Relaxed structures: Pm-3m Sr3BiN(110) on P-3m1 Ho2O2Se(01-11)

3 cells of Sr3BiN(110) on 4 of Ho2O2Se(01-11), with [1-10] along [2-1-10]; the film is strained by +2.9% and −4.0% in the plane and +0.4% along its normal. The learned potential PET-MAD placed the film on the substrate, for up to three pairs of terminations. DFT then relaxed up to 6 Å on each side of the interface, with the rest of the substrate held and the rest of the film rigid, and the same atoms of each slab alone.

The interface (18 Bi, 56 Ho, 18 N, 56 O, 28 Se and 54 Sr atoms), relaxed in r2SCAN+rVV10:
230
Lattice="-7.5793 0 0 0 -15.0004 0 0 0 56" pbc="T T F"
O -5.686 -10.559 6.536
O -1.896 -10.559 6.536
O -3.791 -3.059 6.536
O -0.002 -3.059 6.536
Se -5.684 -13.903 7.009
Se -1.894 -13.903 7.009
Se -3.789 -6.402 7.009
Se 0.001 -6.402 7.009
Ho -3.791 -11.549 7.133
Ho -0.002 -11.549 7.133
Ho -5.686 -4.048 7.133
Ho -1.897 -4.048 7.133
Ho -5.685 -8.602 7.5
Ho -1.896 -8.602 7.5
Ho -3.791 -1.102 7.5
Ho -0.001 -1.102 7.5
O -3.789 -9.555 8.241
O 0 -9.555 8.241
O -5.684 -2.055 8.241
O -1.894 -2.055 8.241
O -7.578 -12.091 9.331
O -3.788 -12.091 9.331
O -5.683 -4.591 9.331
O -1.893 -4.591 9.331
Ho -5.684 -13.084 10.067
Ho -1.895 -13.084 10.067
Ho -3.79 -5.584 10.067
Ho 0 -5.584 10.067
Se -5.684 -7.808 10.265
Se -1.895 -7.808 10.265
Se -3.789 -0.307 10.265
Se 0 -0.307 10.265
Ho -7.577 -10.069 10.4
Ho -3.788 -10.069 10.4
Ho -5.683 -2.568 10.4
Ho -1.893 -2.568 10.4
O -5.683 -11.065 11.106
O -1.893 -11.065 11.106
O -7.577 -3.565 11.106
O -3.788 -3.565 11.106
O -5.684 -13.527 12.356
O -1.895 -13.527 12.356
O -3.79 -6.027 12.356
O 0 -6.027 12.356
Ho -3.79 -14.511 13.094
Ho 0 -14.511 13.094
Ho -5.684 -7.011 13.094
Ho -1.895 -7.011 13.094
Se -3.79 -9.256 13.218
Se 0 -9.256 13.218
Se -5.684 -1.756 13.218
Se -1.895 -1.756 13.218
Ho -5.684 -11.501 13.342
Ho -1.895 -11.501 13.342
Ho -3.79 -4.001 13.342
Ho 0 -4.001 13.342
O -3.79 -12.485 14.08
O 0 -12.485 14.08
O -5.684 -4.985 14.08
O -1.895 -4.985 14.08
O -3.79 -14.963 15.307
O 0 -14.963 15.307
O -5.684 -7.463 15.307
O -1.895 -7.463 15.307
Ho -3.79 -8.447 16.045
Ho 0 -8.447 16.045
Ho -5.684 -0.947 16.045
Ho -1.895 -0.947 16.045
Se -5.684 -10.692 16.169
Se -1.895 -10.692 16.169
Se -3.79 -3.192 16.169
Se 0 -3.192 16.169
Ho -3.79 -12.937 16.293
Ho 0 -12.937 16.293
Ho -5.684 -5.437 16.293
Ho -1.895 -5.437 16.293
O -5.684 -13.921 17.031
O -1.895 -13.921 17.031
O -3.79 -6.421 17.031
O 0 -6.421 17.031
O -3.79 -8.899 18.258
O 0 -8.899 18.258
O -5.684 -1.399 18.258
O -1.895 -1.399 18.258
Ho -5.684 -9.883 18.996
Ho -1.895 -9.883 18.996
Ho -3.79 -2.383 18.996
Ho 0 -2.383 18.996
Se -3.79 -12.128 19.12
Se 0 -12.128 19.12
Se -5.684 -4.628 19.12
Se -1.895 -4.628 19.12
Ho -5.684 -14.373 19.244
Ho -1.895 -14.373 19.244
Ho -3.79 -6.873 19.244
Ho 0 -6.873 19.244
O -5.684 -7.857 19.982
O -1.895 -7.857 19.982
O -3.79 -0.357 19.982
O 0 -0.357 19.982
O -5.693 -10.323 21.228
O -1.894 -10.325 21.214
O -7.567 -2.82 21.217
O -3.797 -2.826 21.226
Ho -3.795 -11.309 21.903
Ho -0.004 -11.309 21.926
Ho -5.691 -3.792 21.928
Ho -1.882 -3.808 21.898
Se -3.785 -6.082 22.044
Se -5.69 -13.578 22.086
Se -1.896 -13.577 22.069
Se -0.001 -6.087 22.08
Ho -5.699 -8.302 22.219
Ho -1.887 -8.312 22.19
Ho -7.574 -0.806 22.232
Ho -3.794 -0.813 22.237
O -3.781 -9.263 22.945
O -1.883 -1.796 22.941
O -0.019 -9.277 22.973
O -5.693 -1.79 23.009
O -1.845 -4.346 24.045
O -3.795 -11.808 24.057
O -0.019 -11.815 24.088
O -5.7 -4.313 24.086
Ho -3.794 -5.296 24.711
Ho -5.687 -12.758 24.826
Ho -1.912 -12.71 24.782
Ho -7.553 -5.244 24.837
Ho -7.551 -9.807 25.143
Ho -3.851 -9.801 25.077
Ho -1.891 -2.357 25.088
Ho -5.639 -2.354 25.202
Se -3.777 -0.005 25.214
Se -5.692 -7.47 25.28
Se -0.045 -14.952 25.371
O -5.689 -10.768 25.648
Se -1.881 -7.395 25.563
O -1.92 -10.705 25.735
O -3.736 -3.378 25.677
O -0.009 -3.271 25.814
Sr -2.164 -14.901 28.084
Sr -2.239 -9.861 28.135
Sr -2.313 -5.04 28.067
Sr -7.125 -7.418 28.917
Sr -7.35 -2.501 29.078
Sr -7.329 -12.425 29.361
N -0.238 -9.872 29.394
N -0.302 -5.006 29.358
N -0.225 -14.959 29.537
Bi -3.755 -2.446 29.536
Bi -3.737 -12.424 29.575
Bi -3.786 -7.419 29.749
Sr -5.645 -14.994 31.125
Sr -5.593 -9.877 31.208
Sr -5.612 -4.953 31.217
Sr -1.751 -5.007 31.421
Sr -1.758 -14.995 31.468
Sr -1.739 -9.823 31.451
Sr -3.812 -12.443 33.118
N -3.779 -14.943 33.231
Bi -7.511 -12.422 33.156
N -3.778 -9.935 33.204
Bi -7.512 -7.428 33.248
Sr -3.835 -7.429 33.219
N -3.791 -4.932 33.206
Bi -7.512 -2.465 33.185
Sr -3.817 -2.441 33.152
Sr -5.678 -14.937 35.019
Sr -1.889 -14.937 35.019
Sr -5.678 -9.937 35.019
Sr -1.889 -9.937 35.019
Sr -5.678 -4.937 35.019
Sr -1.889 -4.937 35.019
N -7.573 -14.937 36.868
Sr -7.573 -12.437 36.868
Bi -3.783 -12.437 36.868
N -7.573 -9.937 36.868
Sr -7.573 -7.437 36.868
Bi -3.783 -7.437 36.868
N -7.573 -4.937 36.868
Sr -7.573 -2.437 36.868
Bi -3.783 -2.437 36.868
Sr -5.678 -14.937 38.718
Sr -1.889 -14.937 38.718
Sr -5.678 -9.937 38.718
Sr -1.889 -9.937 38.718
Sr -5.678 -4.937 38.718
Sr -1.889 -4.937 38.718
N -3.783 -14.937 40.567
Bi -7.573 -12.437 40.567
Sr -3.783 -12.437 40.567
N -3.783 -9.937 40.567
Bi -7.573 -7.437 40.567
Sr -3.783 -7.437 40.567
N -3.783 -4.937 40.567
Bi -7.573 -2.437 40.567
Sr -3.783 -2.437 40.567
Sr -5.678 -14.937 42.416
Sr -1.889 -14.937 42.416
Sr -5.678 -9.937 42.416
Sr -1.889 -9.937 42.416
Sr -5.678 -4.937 42.416
Sr -1.889 -4.937 42.416
N -7.573 -14.937 44.266
Sr -7.573 -12.437 44.266
Bi -3.783 -12.437 44.266
N -7.573 -9.937 44.266
Sr -7.573 -7.437 44.266
Bi -3.783 -7.437 44.266
N -7.573 -4.937 44.266
Sr -7.573 -2.437 44.266
Bi -3.783 -2.437 44.266
Sr -5.562 -14.938 46.006
Sr -5.562 -9.938 46.006
Sr -5.562 -4.937 46.006
Sr -1.783 -14.937 46.219
Sr -1.783 -9.937 46.219
Sr -1.783 -4.937 46.219
Bi -7.536 -12.436 47.799
Bi -7.536 -7.436 47.799
Bi -7.536 -2.436 47.799
N -4.092 -14.94 48.05
N -4.092 -9.94 48.05
N -4.092 -4.939 48.05
Sr -3.481 -12.435 48.184
Sr -3.481 -7.435 48.184
Sr -3.481 -2.435 48.184
Sr -6.015 -14.936 49.386
Sr -6.015 -9.936 49.386
Sr -6.015 -4.936 49.386

The strained slab of Pm-3m Sr3BiN(110) alone (18 Bi, 18 N and 54 Sr atoms), relaxed in r2SCAN+rVV10:
90
Lattice="-7.5793 0 0 0 -15.0004 0 0 0 34.56" pbc="T T F"
Sr -2.257 -14.927 6.614
Sr -2.263 -9.926 6.612
Sr -2.265 -4.928 6.611
Sr -7.321 -12.425 7.902
Sr -7.321 -7.427 7.901
Sr -7.321 -2.432 7.902
N -0.327 -14.928 7.977
N -0.333 -9.926 7.971
N -0.335 -4.928 7.969
Bi -3.727 -12.428 8.187
Bi -3.728 -7.427 8.189
Bi -3.728 -2.427 8.187
Sr -5.561 -14.928 9.781
Sr -5.555 -9.927 9.788
Sr -5.553 -4.929 9.79
Sr -1.775 -14.929 10.01
Sr -1.774 -9.928 10.008
Sr -1.774 -4.928 10.008
N -3.807 -14.93 11.736
Bi -7.507 -12.428 11.713
Sr -3.808 -12.431 11.747
N -3.809 -9.93 11.735
Bi -7.507 -7.428 11.713
Sr -3.804 -7.43 11.749
N -3.809 -4.93 11.734
Bi -7.507 -2.429 11.713
Sr -3.808 -2.429 11.747
Sr -5.69 -14.93 13.571
Sr -1.9 -14.93 13.571
Sr -5.69 -9.93 13.571
Sr -1.9 -9.93 13.571
Sr -5.69 -4.93 13.571
Sr -1.9 -4.93 13.571
N -0.005 -14.93 15.42
Bi -3.795 -12.43 15.42
Sr -0.005 -12.43 15.42
N -0.005 -9.93 15.42
Bi -3.795 -7.43 15.42
Sr -0.005 -7.43 15.42
N -0.005 -4.93 15.42
Bi -3.795 -2.43 15.42
Sr -0.005 -2.43 15.42
Sr -5.69 -14.93 17.27
Sr -1.9 -14.93 17.27
Sr -5.69 -9.93 17.27
Sr -1.9 -9.93 17.27
Sr -5.69 -4.93 17.27
Sr -1.9 -4.93 17.27
N -3.795 -14.93 19.119
Sr -3.795 -12.43 19.119
Bi -0.005 -12.43 19.119
N -3.795 -9.93 19.119
Sr -3.795 -7.43 19.119
Bi -0.005 -7.43 19.119
N -3.795 -4.93 19.119
Sr -3.795 -2.43 19.119
Bi -0.005 -2.43 19.119
Sr -5.69 -14.93 20.968
Sr -1.9 -14.93 20.968
Sr -5.69 -9.93 20.968
Sr -1.9 -9.93 20.968
Sr -5.69 -4.93 20.968
Sr -1.9 -4.93 20.968
N -0.005 -14.93 22.818
Bi -3.795 -12.43 22.818
Sr -0.005 -12.43 22.818
N -0.005 -9.93 22.818
Bi -3.795 -7.43 22.818
Sr -0.005 -7.43 22.818
N -0.005 -4.93 22.818
Bi -3.795 -2.43 22.818
Sr -0.005 -2.43 22.818
Sr -5.573 -14.931 24.558
Sr -5.573 -9.931 24.558
Sr -5.573 -4.93 24.558
Sr -1.795 -14.93 24.771
Sr -1.795 -9.93 24.771
Sr -1.795 -4.93 24.771
Bi -7.547 -12.429 26.351
Bi -7.547 -7.429 26.351
Bi -7.547 -2.429 26.351
N -4.103 -14.933 26.602
N -4.103 -9.933 26.602
N -4.103 -4.933 26.602
Sr -3.492 -12.428 26.736
Sr -3.492 -7.428 26.736
Sr -3.492 -2.428 26.736
Sr -6.026 -14.929 27.938
Sr -6.026 -9.929 27.938
Sr -6.026 -4.929 27.938
